Relaxed structures from a DFT study of interstitial F in amorphous In-Ga oxide (In:Ga = 2:1)

They can include metastable forms and reference structures, such as a clean host or a free molecule. Learned potentials proposed many of the starting structures, and made any amorphous part.

A periodic cell (FGa24In48O108, charge -1), relaxed in r2SCAN:
181
Lattice="13.1454 0 0 0 13.1454 0 0 0 13.1454" pbc="T T T"
Ga 4.764 2.743 0.011
In 7.573 0.881 0.076
Ga 10.783 2.582 0.185
O 11.843 5.949 0.366
O 4.644 6.577 0.432
O 9.531 8.201 0.475
O 3.346 11.744 0.499
O 11.257 10.725 0.612
In 12.111 12.678 0.628
O 8.962 12.645 0.697
O 2.308 8.669 0.81
O 5.894 12.825 0.752
O 3.767 1.297 0.944
O 6.358 2.418 0.942
O 7.09 5.396 0.869
O 1.483 5.69 0.942
In 9.159 10.571 0.911
O 0.659 0.906 1.025
O 9.073 2.169 0.997
O 7.11 9.854 0.978
In 7.633 7.549 1.107
O 3.836 3.984 1.286
In 13.021 4.481 1.476
Ga 12.546 9.776 1.692
In 5.413 11.067 1.712
In 10.768 6.904 1.835
O 0.976 10.915 1.758
In 2.347 13.03 1.876
O 11.477 3.024 1.967
In 7.934 3.748 1.982
O 12.776 7.94 2.064
In 5.284 5.585 2.217
In 5.341 1.206 2.485
O 4.402 9.428 2.463
O 11.449 0.046 2.554
In 9.22 0.584 2.553
O 9.269 5.437 2.577
In 2.362 9.553 2.795
In 12.906 1.659 2.912
O 1.144 3.372 2.942
Ga 2.933 3.752 2.876
O 6.587 7.235 2.852
O 9.282 11.3 2.935
O 4.115 12.548 3.122
O 6.214 3.966 3.176
O 12.151 5.541 3.21
O 7.125 0.727 3.4
O 9.9 8.007 3.369
O 11.871 10.189 3.415
O 8.986 2.742 3.616
O 1.437 0.472 3.744
O 3.74 5.245 3.709
Ga 0.263 6.886 3.717
O 6.246 11.014 3.744
O 3.947 2.387 3.782
In 10.556 4.098 3.799
O 1.876 7.901 3.933
Ga 10.945 11.792 3.908
In 5.651 8.776 4.096
In 8.412 6.737 4.274
O 1.572 10.651 4.536
O 9.66 0.201 4.62
O 12.019 2.61 4.619
Ga 10.918 8.974 4.604
In 8.142 10.796 4.609
Ga 4.703 11.634 4.652
O 1.271 5.659 4.852
O 7.625 8.67 4.933
Ga 0.84 12.259 4.929
In 5.273 3.921 5.017
In 8.009 1.591 5.117
O 12.453 7.818 5.086
Ga 2.958 6.514 5.162
O 12.212 12.534 5.186
O 4.666 7.383 5.282
O 4.277 9.994 5.291
O 10.187 10.665 5.313
In 3.057 1.305 5.358
In 0.333 3.929 5.41
O 9.746 5.325 5.404
O 6.96 5.661 5.39
In 1.009 9.045 5.773
In 11.117 1.069 5.951
O 4.259 12.76 6.035
O 6.859 3.054 6.113
O 10.091 8.273 6.163
O 1.813 2.798 6.323
O 4.101 5.24 6.371
O 1.663 13.062 6.418
In 11.197 6.572 6.522
O 4.453 2.38 6.583
Ga 5.744 6.421 6.559
O 2.376 7.716 6.631
O 7.425 10.752 6.559
O 9.546 2.416 6.65
O 12.183 4.771 6.794
O 7.298 0.562 6.901
In 8.236 4.491 6.86
O 12.621 9.973 7.02
In 8.245 8.851 7.119
In 4.02 9.026 7.115
In 10.828 11.021 7.284
O 12.35 1.921 7.401
F 8.655 6.673 7.422
O 6.132 8.093 7.416
Ga 3.078 12.025 7.413
O 2.121 10.387 7.498
O 10.257 13.001 7.591
Ga 6.022 2.025 7.67
In 3.217 3.894 7.668
In 6.413 11.996 7.797
Ga 8.888 1.169 8.001
In 1.003 1.309 8.004
O 6.472 5.329 7.96
O 4.566 11.051 8.145
In 11.262 3.506 8.237
Ga 0.594 10.032 8.507
O 9.43 10.081 8.489
O 11.169 6.828 8.625
O 7.576 2.4 8.694
O 9.448 4.552 8.697
O 2.553 0.014 8.841
O 5.401 0.626 8.934
O 4.799 3.248 9.022
O 2.151 5.339 8.971
O 2.091 2.716 9.086
O 3.919 8.479 9.171
Ga 9.468 6.332 9.3
O 0.605 8.365 9.293
O 10.102 1.909 9.39
Ga 5.844 4.648 9.544
In 6.219 7.759 9.49
O 7.694 12.269 9.487
O 12.915 11.234 9.577
In 2.363 7.247 9.701
O 8.339 7.751 9.701
O 12.48 3.974 9.882
In 3.717 1.628 10.037
Ga 1.149 4.163 9.981
Ga 12.181 7.569 9.964
O 6.332 9.763 9.991
Ga 8.946 10.986 10.025
O 0.092 1.021 10.214
In 4.308 10.39 10.217
O 5.163 6.221 10.329
In 11.216 0.556 10.431
Ga 6.437 0.22 10.467
In 8.616 3.064 10.459
In 1.325 12.415 10.475
O 7.232 4.534 10.74
O 10.46 11.837 10.721
O 11.014 8.729 10.825
O 2.358 10.634 10.848
O 9.952 6.298 11.121
O 13.09 6.42 11.098
O 7.792 1.207 11.246
O 5.31 12.045 11.3
Ga 9.277 8.053 11.512
In 11.915 10.455 11.471
O 2.532 0.651 11.616
O 1.87 3.665 11.61
In 11.55 4.973 11.607
O 5.057 1.448 11.701
O 8.719 10.015 11.655
O 2.571 7.051 11.798
O 10.019 3.551 11.942
O 4.695 4.16 11.986
In 6.653 9.721 12.04
In 0.788 1.898 12.179
In 6.203 5.69 12.159
O 7.255 7.623 12.178
O 4.601 9.414 12.242
O 0.197 11.906 12.247
O 11.383 0.996 12.51
Ga 4.303 13.073 12.643
In 2.97 5.101 12.733
O 12.585 3.385 12.813
O 0.002 9.233 12.766
In 1.787 10.46 12.876
Ga 3.721 8.028 12.986
In 0.519 7.255 13.069

A periodic cell (FGa24In48O108, charge -1), relaxed in HSE06:
181
Lattice="13.1454 0 0 0 13.1454 0 0 0 13.1454" pbc="T T T"
Ga 4.753 2.749 0.029
In 7.539 0.902 0.087
Ga 10.769 2.57 0.191
O 11.85 5.921 0.362
O 4.626 6.571 0.444
O 9.541 8.133 0.451
O 3.313 11.766 0.506
O 11.231 10.736 0.601
In 12.128 12.675 0.636
O 8.902 12.674 0.733
O 2.311 8.676 0.798
O 5.87 12.816 0.753
O 7.074 5.37 0.882
O 1.465 5.691 0.914
In 9.14 10.618 0.906
O 0.658 0.903 1.016
O 3.758 1.301 0.964
O 9.048 2.192 1.006
O 6.334 2.411 0.976
O 7.132 9.859 0.978
In 7.669 7.497 1.128
O 3.829 3.986 1.291
In 13.024 4.469 1.465
Ga 12.523 9.764 1.67
In 5.419 11.054 1.699
In 10.777 6.878 1.826
O 0.954 10.888 1.76
In 2.351 13.054 1.879
O 11.477 3.023 1.963
In 7.916 3.75 2.012
O 12.751 7.931 2.06
In 5.271 5.596 2.224
O 11.448 0.055 2.542
In 5.332 1.175 2.493
O 4.378 9.469 2.496
In 9.218 0.613 2.554
O 9.262 5.442 2.58
O 6.58 7.244 2.841
In 2.335 9.546 2.782
In 12.905 1.666 2.905
O 1.151 3.362 2.895
Ga 2.937 3.744 2.878
O 9.284 11.305 2.932
O 4.107 12.561 3.133
O 6.212 4.01 3.205
O 12.148 5.534 3.196
O 9.895 7.997 3.339
O 7.128 0.767 3.41
O 11.849 10.188 3.396
O 8.991 2.765 3.625
O 1.427 0.472 3.729
O 3.725 5.245 3.702
Ga 0.249 6.881 3.717
O 6.238 11.029 3.726
O 3.949 2.386 3.795
In 10.562 4.106 3.797
O 1.854 7.899 3.915
Ga 10.943 11.799 3.897
In 5.64 8.777 4.092
In 8.425 6.749 4.27
O 1.566 10.65 4.54
O 9.671 0.225 4.601
O 12.04 2.628 4.617
Ga 10.903 8.974 4.571
In 8.131 10.812 4.578
Ga 4.695 11.628 4.645
O 1.261 5.654 4.851
O 7.617 8.692 4.897
Ga 0.848 12.27 4.925
In 5.275 3.911 5.028
In 8.025 1.608 5.123
Ga 2.953 6.52 5.14
O 12.444 7.824 5.082
O 12.217 12.541 5.165
O 4.668 7.369 5.256
O 4.322 9.996 5.324
O 10.176 10.664 5.3
In 3.073 1.314 5.376
In 0.335 3.934 5.447
O 9.755 5.337 5.403
O 6.993 5.698 5.405
In 0.991 9.052 5.761
In 11.135 1.068 5.943
O 4.247 12.753 6.031
O 6.884 3.076 6.12
O 10.065 8.254 6.112
O 1.832 2.814 6.333
O 4.116 5.232 6.362
O 1.67 13.085 6.41
Ga 5.742 6.431 6.546
In 11.195 6.581 6.516
O 7.422 10.779 6.525
O 4.478 2.388 6.581
O 9.568 2.402 6.639
O 2.378 7.743 6.592
O 12.173 4.779 6.799
O 7.301 0.573 6.901
In 8.239 4.532 6.85
In 8.23 8.876 7.042
O 12.612 9.984 7.027
In 4 9.045 7.132
In 10.802 11.011 7.267
O 12.364 1.924 7.399
O 6.132 8.101 7.41
Ga 3.081 12.032 7.424
F 8.642 6.73 7.461
O 2.118 10.401 7.5
O 10.256 12.99 7.557
Ga 6.046 2.03 7.674
In 3.242 3.898 7.673
In 6.414 12.004 7.781
Ga 8.913 1.177 7.983
In 1.012 1.319 8.009
O 6.476 5.344 7.957
In 11.269 3.504 8.238
O 4.574 11.067 8.167
Ga 0.594 10.025 8.505
O 9.397 10.065 8.459
O 11.175 6.858 8.604
O 7.601 2.384 8.699
O 9.463 4.566 8.657
O 2.534 0.02 8.841
O 5.409 0.643 8.935
O 4.812 3.259 9.022
O 2.173 5.342 8.973
O 2.113 2.714 9.087
O 3.901 8.483 9.168
Ga 9.495 6.335 9.301
O 0.611 8.353 9.282
O 10.114 1.894 9.393
Ga 5.869 4.65 9.542
In 6.258 7.744 9.467
O 7.663 12.217 9.492
O 12.952 11.211 9.607
In 2.362 7.248 9.709
O 8.349 7.703 9.796
O 12.501 3.987 9.864
In 3.736 1.625 10.037
Ga 1.17 4.164 9.975
Ga 12.186 7.559 9.964
O 6.317 9.72 10.034
Ga 8.938 10.951 10.021
In 4.321 10.381 10.244
O 0.079 1.01 10.253
O 5.212 6.226 10.328
Ga 6.432 0.189 10.46
In 11.206 0.556 10.474
In 8.613 3.03 10.469
In 1.331 12.413 10.489
O 10.465 11.82 10.676
O 7.232 4.495 10.756
O 11.033 8.731 10.825
O 2.382 10.651 10.883
O 10.031 6.282 11.102
O 13.096 6.422 11.102
O 7.765 1.185 11.258
O 5.254 12.08 11.276
Ga 9.326 8.021 11.539
In 11.917 10.457 11.468
O 2.529 0.665 11.605
O 1.863 3.683 11.614
In 11.58 4.941 11.607
O 5.032 1.469 11.724
O 8.723 9.994 11.661
O 2.586 7.049 11.79
O 10.038 3.523 11.918
O 4.688 4.17 12.007
In 6.678 9.62 12.061
In 0.817 1.905 12.178
In 6.203 5.668 12.168
O 7.245 7.571 12.234
O 4.623 9.422 12.284
O 0.188 11.895 12.254
O 11.314 0.958 12.543
Ga 4.284 13.081 12.643
In 2.97 5.11 12.742
O 12.585 3.35 12.813
O 13.131 9.23 12.786
In 1.774 10.463 12.889
Ga 3.721 8.026 12.983
In 0.504 7.252 13.063
